Relaxed structures from a DFT study of Sb on Mo's site at the 1/2⟨111⟩ edge dislocation in Mo (Im-3m)

They can include metastable forms and reference structures, such as a clean host or a free molecule. Learned potentials proposed many of the starting structures, and made any amorphous part.

The defect in the dipole's cell (Mo608Sb), relaxed in PBEsol with the first 429 atoms held:
609
Lattice="39.4671 0 0 0.48 30.9928 -2.5555 0 0 7.6665" pbc="T T T"
Mo 0.737 15.525 -1.279
Mo 19.166 15.548 -1.276
Mo 3.352 15.666 -1.283
Mo 16.553 15.688 -1.271
Mo 5.978 15.79 -1.285
Mo 13.926 15.808 -1.269
Mo 8.623 15.868 -1.281
Mo 11.278 15.875 -1.274
Mo 0.596 20.058 -1.292
Mo 3.249 20.169 -1.292
Mo 16.651 20.191 -1.264
Mo 5.921 20.255 -1.288
Mo 8.605 20.305 -1.281
Mo 11.294 20.31 -1.274
Mo 13.979 20.27 -1.267
Mo 3.116 24.606 -1.279
Mo 16.776 24.633 -1.279
Mo 5.853 24.684 -1.278
Mo 8.585 24.732 -1.278
Mo 11.314 24.739 -1.277
Mo 14.043 24.704 -1.277
Mo 39.632 28.833 -1.274
Mo 2.982 28.958 -1.275
Mo 16.897 29.002 -1.282
Mo 5.782 29.067 -1.276
Mo 8.563 29.141 -1.276
Mo 14.105 29.103 -1.283
Mo 11.332 29.156 -1.281
Mo 7.921 9.15 -0.061
Mo 0.536 0.027 -0.001
Mo 17.433 0.123 -0.001
Mo 3.369 0.162 -0.002
Mo 6.193 0.287 -0.003
Mo 14.602 0.259 -0.001
Mo 8.998 0.365 -0.001
Mo 11.792 0.355 -0.001
Mo 26 4.092 0.002
Mo 28.751 4.053 -0.001
Mo 31.499 4.063 -0.003
Mo 34.255 4.121 -0.004
Mo 23.237 4.174 0.003
Mo 37.024 4.211 -0.005
Mo 0.342 4.321 -0.009
Mo 20.457 4.281 0.006
Mo 3.151 4.448 -0.015
Mo 17.654 4.41 0.012
Mo 6.005 4.602 -0.018
Mo 14.806 4.567 0.015
Mo 11.882 4.737 0
Mo 8.942 4.756 -0.001
Mo 26.061 8.509 -0.007
Mo 28.769 8.474 -0.003
Mo 31.477 8.481 0.001
Mo 34.185 8.527 0.005
Mo 23.36 8.578 -0.009
Mo 36.887 8.604 0.007
Mo 20.668 8.673 -0.008
Mo 39.581 8.703 0.005
Mo 2.783 8.817 0
Mo 17.996 8.785 -0.003
Mo 15.368 8.926 0.015
Mo 5.402 8.957 -0.021
Mo 10.372 9.237 0.008
Mo 28.786 12.909 -0.006
Mo 31.459 12.915 0.003
Mo 26.12 12.958 -0.013
Mo 34.122 12.977 0.009
Mo 23.472 13.054 -0.015
Mo 36.768 13.08 0.011
Mo 20.845 13.179 -0.012
Mo 39.395 13.207 0.009
Mo 2.541 13.349 0.006
Mo 18.233 13.32 -0.008
Mo 5.145 13.5 0.004
Mo 15.631 13.474 -0.004
Mo 7.76 13.626 0.002
Mo 13.021 13.609 -0.001
Mo 10.391 13.67 0
Mo 39.271 17.75 -0.011
Mo 2.426 17.883 -0.013
Mo 18.353 17.864 0.012
Mo 5.066 17.995 -0.012
Mo 15.719 17.981 0.014
Mo 7.724 18.072 -0.007
Mo 10.396 18.096 0.002
Mo 13.065 18.064 0.01
Mo 2.286 22.367 -0.008
Mo 15.813 22.448 0.007
Mo 4.986 22.452 -0.007
Mo 7.693 22.509 -0.004
Mo 10.401 22.529 0.001
Mo 13.109 22.507 0.004
Mo 2.124 26.756 0.004
Mo 4.898 26.854 0.002
Mo 7.657 26.924 0.001
Mo 10.407 26.95 0
Mo 13.156 26.926 -0.003
Mo 15.914 26.857 -0.004
Mo 38.594 30.931 -0.001
Mo 12.836 9.119 0.058
Mo 4.847 6.682 1.25
Mo 7.726 6.818 1.226
Mo 22.242 2.038 1.281
Mo 36.157 2.006 1.274
Mo 38.969 2.127 1.272
Mo 19.421 2.17 1.283
Mo 2.33 2.26 1.269
Mo 16.58 2.319 1.285
Mo 5.179 2.408 1.269
Mo 8.033 2.543 1.271
Mo 13.721 2.477 1.281
Mo 10.875 2.571 1.279
Mo 25.12 6.316 1.276
Mo 27.85 6.268 1.276
Mo 30.578 6.262 1.276
Mo 33.309 6.298 1.277
Mo 22.385 6.396 1.278
Mo 36.044 6.367 1.277
Mo 19.643 6.496 1.283
Mo 38.785 6.46 1.275
Mo 2.066 6.567 1.267
Mo 16.886 6.612 1.296
Mo 14.068 6.742 1.31
Mo 11.056 6.852 1.3
Mo 27.882 10.699 1.27
Mo 30.571 10.69 1.277
Mo 33.258 10.725 1.284
Mo 22.534 10.842 1.262
Mo 25.2 10.752 1.264
Mo 35.934 10.801 1.29
Mo 38.594 10.906 1.29
Mo 1.764 11.03 1.288
Mo 19.887 10.957 1.265
Mo 17.268 11.093 1.27
Mo 4.369 11.178 1.281
Mo 14.681 11.264 1.281
Mo 6.945 11.353 1.271
Mo 12.107 11.42 1.286
Mo 9.524 11.462 1.274
Mo 35.846 15.293 1.283
Mo 22.646 15.356 1.27
Mo 38.463 15.43 1.279
Mo 20.036 15.499 1.276
Mo 1.608 15.573 1.275
Mo 17.425 15.642 1.284
Mo 4.225 15.71 1.271
Mo 6.857 15.822 1.271
Mo 14.804 15.772 1.287
Mo 9.509 15.879 1.276
Mo 12.163 15.86 1.284
Mo 1.477 20.097 1.264
Mo 4.138 20.201 1.263
Mo 14.872 20.248 1.29
Mo 17.538 20.157 1.291
Mo 6.814 20.276 1.27
Mo 9.502 20.311 1.276
Mo 12.19 20.302 1.284
Mo 1.288 24.542 1.279
Mo 4.029 24.635 1.277
Mo 17.689 24.604 1.276
Mo 6.765 24.704 1.276
Mo 9.495 24.739 1.278
Mo 12.223 24.732 1.278
Mo 14.953 24.684 1.278
Mo 1.106 28.876 1.282
Mo 3.917 28.997 1.28
Mo 17.833 28.961 1.272
Mo 6.712 29.097 1.28
Mo 12.255 29.145 1.275
Mo 15.033 29.074 1.272
Mo 9.486 29.154 1.278
Mo 37.95 4.246 2.55
Mo 1.275 4.361 2.545
Mo 4.096 4.495 2.539
Mo 6.971 4.659 2.537
Mo 26.964 8.493 2.55
Mo 21.564 8.639 2.547
Mo 24.26 8.552 2.547
Mo 6.254 9.014 2.521
Mo 8.748 9.203 2.507
Mo 27.007 12.936 2.544
Mo 24.353 13.019 2.54
Mo 21.718 13.135 2.542
Mo 19.102 13.271 2.546
Mo 0.676 17.796 2.544
Mo 3.303 17.923 2.542
Mo 5.95 18.025 2.544
Mo 0.491 22.3 2.548
Mo 3.185 22.398 2.547
Mo 5.887 22.475 2.549
Mo 1.48 0.072 2.554
Mo 18.378 0.075 2.554
Mo 4.312 0.206 2.554
Mo 15.544 0.216 2.554
Mo 7.13 0.321 2.553
Mo 12.727 0.331 2.556
Mo 9.93 0.373 2.554
Mo 24.16 4.143 2.558
Mo 26.917 4.074 2.557
Mo 29.666 4.051 2.554
Mo 32.417 4.078 2.552
Mo 35.176 4.148 2.552
Mo 21.386 4.243 2.561
Mo 18.592 4.365 2.566
Mo 15.761 4.51 2.57
Mo 12.871 4.684 2.567
Mo 9.923 4.78 2.555
Mo 29.671 8.472 2.554
Mo 32.38 8.492 2.558
Mo 35.087 8.55 2.561
Mo 37.787 8.635 2.562
Mo 1.008 8.739 2.56
Mo 18.882 8.746 2.551
Mo 3.665 8.86 2.552
Mo 16.235 8.876 2.562
Mo 13.665 9.045 2.599
Mo 11.18 9.222 2.593
Mo 29.677 12.905 2.552
Mo 32.348 12.93 2.561
Mo 35.006 13.008 2.566
Mo 37.646 13.12 2.566
Mo 0.801 13.253 2.564
Mo 3.409 13.399 2.561
Mo 16.498 13.422 2.551
Mo 6.015 13.547 2.559
Mo 13.892 13.569 2.553
Mo 8.635 13.652 2.557
Mo 11.269 13.661 2.556
Mo 19.227 17.82 2.566
Mo 16.6 17.945 2.569
Mo 13.952 18.041 2.567
Mo 8.614 18.086 2.55
Mo 11.287 18.092 2.56
Mo 16.712 22.421 2.562
Mo 8.596 22.52 2.553
Mo 11.304 22.526 2.557
Mo 14.012 22.491 2.56
Mo 39.732 26.682 2.562
Mo 3.05 26.791 2.558
Mo 16.837 26.826 2.55
Mo 5.819 26.882 2.557
Mo 8.574 26.938 2.556
Mo 11.323 26.948 2.554
Mo 14.074 26.907 2.552
Mo 39.539 30.976 2.555
Mo 37.092 2.045 3.829
Mo 20.364 2.124 3.837
Mo 0.443 2.17 3.827
Mo 3.277 2.308 3.824
Mo 17.53 2.267 3.84
Mo 14.674 2.425 3.839
Mo 6.132 2.458 3.825
Mo 8.98 2.568 3.826
Mo 11.822 2.555 3.837
Mo 26.031 6.296 3.831
Mo 28.759 6.262 3.831
Mo 31.488 6.269 3.831
Mo 34.22 6.318 3.832
Mo 23.297 6.366 3.832
Mo 36.957 6.397 3.832
Mo 0.233 6.494 3.828
Mo 20.558 6.461 3.835
Mo 2.987 6.605 3.816
Mo 17.809 6.572 3.845
Mo 5.788 6.724 3.801
Mo 8.73 6.847 3.791
Mo 26.093 10.73 3.821
Mo 28.778 10.691 3.827
Mo 31.467 10.697 3.834
Mo 34.152 10.747 3.842
Mo 23.421 10.809 3.817
Mo 36.823 10.834 3.845
Mo 20.767 10.916 3.819
Mo 39.476 10.945 3.845
Mo 18.138 11.045 3.824
Mo 2.636 11.076 3.842
Mo 5.231 11.236 3.833
Mo 15.54 11.203 3.832
Mo 7.805 11.399 3.826
Mo 12.967 11.376 3.841
Mo 10.387 11.468 3.835
Mo 36.719 15.337 3.837
Mo 20.905 15.451 3.829
Mo 39.334 15.478 3.833
Mo 2.48 15.62 3.828
Mo 18.296 15.595 3.837
Mo 15.679 15.732 3.841
Mo 5.101 15.752 3.825
Mo 7.739 15.848 3.828
Mo 13.045 15.837 3.841
Mo 10.394 15.881 3.835
Mo 2.362 20.134 3.819
Mo 18.423 20.121 3.846
Mo 5.028 20.23 3.821
Mo 15.762 20.221 3.846
Mo 7.709 20.293 3.827
Mo 10.398 20.313 3.834
Mo 13.085 20.288 3.841
Mo 2.202 24.575 3.833
Mo 4.942 24.661 3.832
Mo 7.675 24.72 3.832
Mo 10.405 24.741 3.833
Mo 13.133 24.72 3.833
Mo 15.864 24.66 3.832
Mo 2.045 28.918 3.836
Mo 18.771 28.919 3.827
Mo 4.851 29.034 3.835
Mo 15.964 29.04 3.828
Mo 7.638 29.122 3.835
Mo 13.179 29.128 3.829
Mo 10.409 29.159 3.832
Mo 15.018 6.695 3.86
Mo 12.106 6.833 3.881
Mo 19.324 0.027 5.11
Mo 2.425 0.117 5.11
Mo 5.254 0.248 5.109
Mo 16.488 0.17 5.109
Mo 8.065 0.348 5.109
Mo 13.663 0.298 5.111
Mo 10.86 0.369 5.109
Mo 25.081 4.116 5.113
Mo 27.834 4.061 5.111
Mo 30.582 4.054 5.108
Mo 33.335 4.097 5.107
Mo 22.313 4.207 5.115
Mo 36.099 4.179 5.106
Mo 19.526 4.322 5.119
Mo 38.878 4.283 5.103
Mo 2.211 4.403 5.099
Mo 5.047 4.546 5.093
Mo 16.71 4.458 5.126
Mo 13.843 4.626 5.127
Mo 7.948 4.712 5.099
Mo 10.895 4.772 5.108
Mo 25.16 8.528 5.103
Mo 27.866 8.482 5.106
Mo 30.574 8.474 5.11
Mo 33.283 8.508 5.114
Mo 22.462 8.607 5.102
Mo 35.988 8.576 5.117
Mo 19.774 8.708 5.104
Mo 38.685 8.668 5.117
Mo 1.898 8.776 5.114
Mo 17.114 8.829 5.112
Mo 4.54 8.907 5.101
Mo 14.512 8.981 5.139
Mo 7.095 9.082 5.061
Mo 9.574 9.234 5.087
Mo 27.895 12.919 5.101
Mo 30.568 12.907 5.111
Mo 25.235 12.986 5.096
Mo 33.236 12.951 5.118
Mo 35.888 13.042 5.121
Mo 22.594 13.093 5.096
Mo 19.972 13.224 5.099
Mo 38.521 13.163 5.121
Mo 1.672 13.3 5.119
Mo 4.277 13.45 5.115
Mo 17.365 13.37 5.104
Mo 14.762 13.523 5.107
Mo 6.886 13.59 5.114
Mo 12.146 13.64 5.111
Mo 9.513 13.667 5.112
Mo 38.4 17.703 5.101
Mo 1.55 17.84 5.099
Mo 20.099 17.774 5.12
Mo 17.478 17.906 5.124
Mo 4.184 17.96 5.098
Mo 14.837 18.013 5.123
Mo 6.836 18.051 5.101
Mo 9.504 18.094 5.109
Mo 12.177 18.081 5.118
Mo 1.388 22.334 5.103
Mo 4.085 22.426 5.103
Mo 17.611 22.392 5.118
Mo 6.79 22.494 5.105
Mo 9.499 22.527 5.11
Mo 12.207 22.519 5.113
Mo 14.913 22.471 5.117
Mo 1.196 26.72 5.116
Mo 3.974 26.824 5.113
Mo 17.761 26.792 5.105
Mo 6.739 26.905 5.112
Mo 9.491 26.947 5.111
Mo 12.239 26.94 5.108
Mo 14.993 26.884 5.107
Mo 37.65 30.886 5.111
Mo 12.011 9.179 5.168
Mo 6.746 6.771 6.35
Mo 35.223 1.969 6.385
Mo 21.304 2.08 6.392
Mo 38.03 2.085 6.383
Mo 1.385 2.214 6.382
Mo 18.477 2.218 6.394
Mo 4.227 2.357 6.38
Mo 15.628 2.372 6.396
Mo 7.084 2.505 6.384
Mo 12.77 2.521 6.391
Mo 9.927 2.575 6.386
Mo 24.209 6.34 6.387
Mo 26.94 6.28 6.386
Mo 29.668 6.26 6.387
Mo 32.398 6.281 6.387
Mo 35.132 6.341 6.387
Mo 21.472 6.427 6.389
Mo 37.871 6.428 6.387
Mo 1.149 6.53 6.381
Mo 18.727 6.533 6.397
Mo 3.913 6.644 6.367
Mo 15.956 6.653 6.412
Mo 13.098 6.794 6.433
Mo 9.837 6.851 6.375
Mo 26.987 10.712 6.378
Mo 29.674 10.688 6.385
Mo 32.363 10.709 6.392
Mo 24.31 10.779 6.374
Mo 35.044 10.772 6.399
Mo 21.649 10.878 6.373
Mo 37.71 10.868 6.401
Mo 0.888 10.987 6.401
Mo 19.011 11 6.377
Mo 3.505 11.125 6.396
Mo 16.403 11.146 6.383
Mo 6.089 11.297 6.385
Mo 13.826 11.325 6.396
Mo 8.665 11.438 6.381
Mo 11.248 11.452 6.396
Mo 21.775 15.403 6.383
Mo 37.592 15.383 6.391
Mo 29.672 19.525 -1.282
Mo 27.094 19.609 -1.293
Mo 32.258 19.612 -1.271
Mo 24.519 19.781 -1.28
Mo 34.836 19.773 -1.285
Mo 21.923 19.947 -1.269
Mo 37.435 19.926 -1.292
Mo 19.301 20.082 -1.265
Mo 27.936 24.138 -1.33
Mo 25.051 24.291 -1.307
Mo 34.317 24.283 -1.261
Mo 22.259 24.425 -1.289
Mo 37.096 24.398 -1.265
Mo 0.377 24.506 -1.277
Mo 19.514 24.54 -1.281
Mo 28.258 28.442 -1.282
Mo 31.116 28.45 -1.277
Mo 25.414 28.559 -1.277
Mo 33.962 28.564 -1.271
Mo 22.546 28.732 -1.285
Mo 36.808 28.702 -1.271
Mo 19.712 28.874 -1.283
Mo 31.455 24.15 -1.244
Mo 28.801 17.335 -0.004
Mo 26.173 17.418 -0.003
Mo 31.435 17.351 -0.006
Mo 34.054 17.46 -0.008
Mo 23.566 17.565 0.002
Mo 36.662 17.604 -0.008
Mo 20.965 17.724 0.007
Mo 28.846 21.766 -0.026
Mo 31.319 21.786 0.027
Mo 26.357 21.92 -0.039
Mo 33.814 21.992 0.015
Mo 23.811 22.109 -0.008
Mo 36.408 22.143 -0.003
Mo 21.179 22.254 0.006
Mo 39.066 22.261 -0.008
Mo 18.505 22.36 0.006
Mo 27.208 26.297 -0.008
Mo 30.226 26.291 -0.047
Mo 33.149 26.371 0.016
Mo 24.307 26.488 -0.017
Mo 35.997 26.516 0.014
Mo 21.485 26.632 -0.008
Mo 38.806 26.643 0.007
Mo 18.686 26.757 -0.007
Mo 30.148 30.63 0.001
Mo 27.352 30.665 0.001
Mo 32.949 30.69 0.001
Mo 24.531 30.779 0.002
Mo 35.77 30.806 0
Mo 21.698 30.923 0.001
Mo 25.954 24.232 1.242
Mo 25.043 1.922 1.281
Mo 27.821 1.856 1.281
Mo 30.587 1.851 1.276
Mo 33.366 1.911 1.275
Mo 27.91 15.136 1.269
Mo 30.565 15.121 1.277
Mo 25.266 15.222 1.266
Mo 33.215 15.182 1.282
Mo 30.539 19.54 1.285
Mo 27.95 19.565 1.258
Mo 25.369 19.706 1.27
Mo 33.122 19.65 1.281
Mo 35.699 19.827 1.269
Mo 22.79 19.895 1.283
Mo 20.178 20.04 1.29
Mo 38.308 19.972 1.263
Sb 29.161 24.147 1.293
Mo 32.463 24.187 1.322
Mo 35.239 24.323 1.299
Mo 23.194 24.384 1.261
Mo 38.016 24.435 1.283
Mo 20.425 24.504 1.273
Mo 29.21 28.44 1.28
Mo 26.355 28.52 1.272
Mo 32.061 28.478 1.288
Mo 34.913 28.61 1.285
Mo 23.499 28.677 1.272
Mo 37.753 28.747 1.284
Mo 20.654 28.828 1.271
Mo 34.926 17.504 2.548
Mo 37.529 17.655 2.546
Mo 27.18 21.832 2.516
Mo 29.666 21.755 2.55
Mo 24.672 22.054 2.544
Mo 37.29 22.186 2.549
Mo 25.265 26.428 2.544
Mo 22.421 26.587 2.544
Mo 19.616 26.719 2.548
Mo 29.679 17.33 2.55
Mo 27.047 17.381 2.553
Mo 32.311 17.378 2.55
Mo 24.436 17.516 2.558
Mo 21.833 17.672 2.561
Mo 32.14 21.864 2.593
Mo 34.668 22.045 2.565
Mo 22.064 22.211 2.559
Mo 19.4 22.327 2.563
Mo 28.175 26.32 2.614
Mo 31.201 26.262 2.567
Mo 34.107 26.426 2.577
Mo 36.934 26.56 2.565
Mo 28.284 30.643 2.558
Mo 31.079 30.641 2.557
Mo 25.476 30.735 2.556
Mo 33.889 30.725 2.555
Mo 36.712 30.847 2.555
Mo 22.643 30.875 2.557
Mo 28.742 1.845 3.834
Mo 25.969 1.896 3.838
Mo 31.511 1.864 3.83
Mo 34.293 1.94 3.832
Mo 23.178 1.996 3.836
Mo 28.794 15.123 3.827
Mo 31.449 15.134 3.833
Mo 26.146 15.187 3.821
Mo 34.093 15.214 3.839
Mo 23.516 15.305 3.823
Mo 28.817 19.535 3.825
Mo 31.396 19.571 3.838
Mo 26.234 19.664 3.819
Mo 33.974 19.716 3.831
Mo 23.655 19.84 3.837
Mo 36.565 19.878 3.822
Mo 21.053 19.996 3.844
Mo 39.183 20.016 3.819
Mo 26.954 24.189 3.807
Mo 24.113 24.341 3.821
Mo 36.178 24.359 3.848
Mo 21.343 24.467 3.822
Mo 38.928 24.472 3.837
Mo 18.599 24.573 3.832
Mo 30.161 28.427 3.843
Mo 27.303 28.483 3.84
Mo 33.001 28.507 3.836
Mo 24.451 28.625 3.829
Mo 35.863 28.659 3.841
Mo 21.6 28.78 3.827
Mo 38.694 28.791 3.838
Mo 30.446 24.123 3.892
Mo 33.371 24.238 3.869
Mo 30.56 17.332 5.106
Mo 27.921 17.352 5.107
Mo 33.184 17.416 5.104
Mo 25.303 17.464 5.111
Mo 22.701 17.621 5.115
Mo 35.793 17.556 5.103
Mo 28.032 21.798 5.065
Mo 30.475 21.762 5.134
Mo 32.965 21.93 5.137
Mo 25.531 21.994 5.088
Mo 35.532 22.097 5.111
Mo 22.944 22.164 5.112
Mo 38.176 22.224 5.105
Mo 20.292 22.29 5.117
Mo 29.204 26.216 5.117
Mo 32.179 26.315 5.128
Mo 26.231 26.363 5.099
Mo 23.366 26.539 5.101
Mo 35.052 26.472 5.124
Mo 37.873 26.602 5.121
Mo 20.548 26.678 5.103
Mo 29.217 30.628 5.113
Mo 26.411 30.702 5.116
Mo 32.016 30.666 5.109
Mo 23.589 30.826 5.113
Mo 34.827 30.763 5.11
Mo 20.75 30.972 5.11
Mo 29.663 1.845 6.387
Mo 26.895 1.872 6.392
Mo 32.435 1.882 6.387
Mo 24.109 1.96 6.392
Mo 29.679 15.118 6.384
Mo 27.027 15.157 6.379
Mo 32.333 15.155 6.393
Mo 24.391 15.262 6.377
Mo 34.971 15.252 6.394
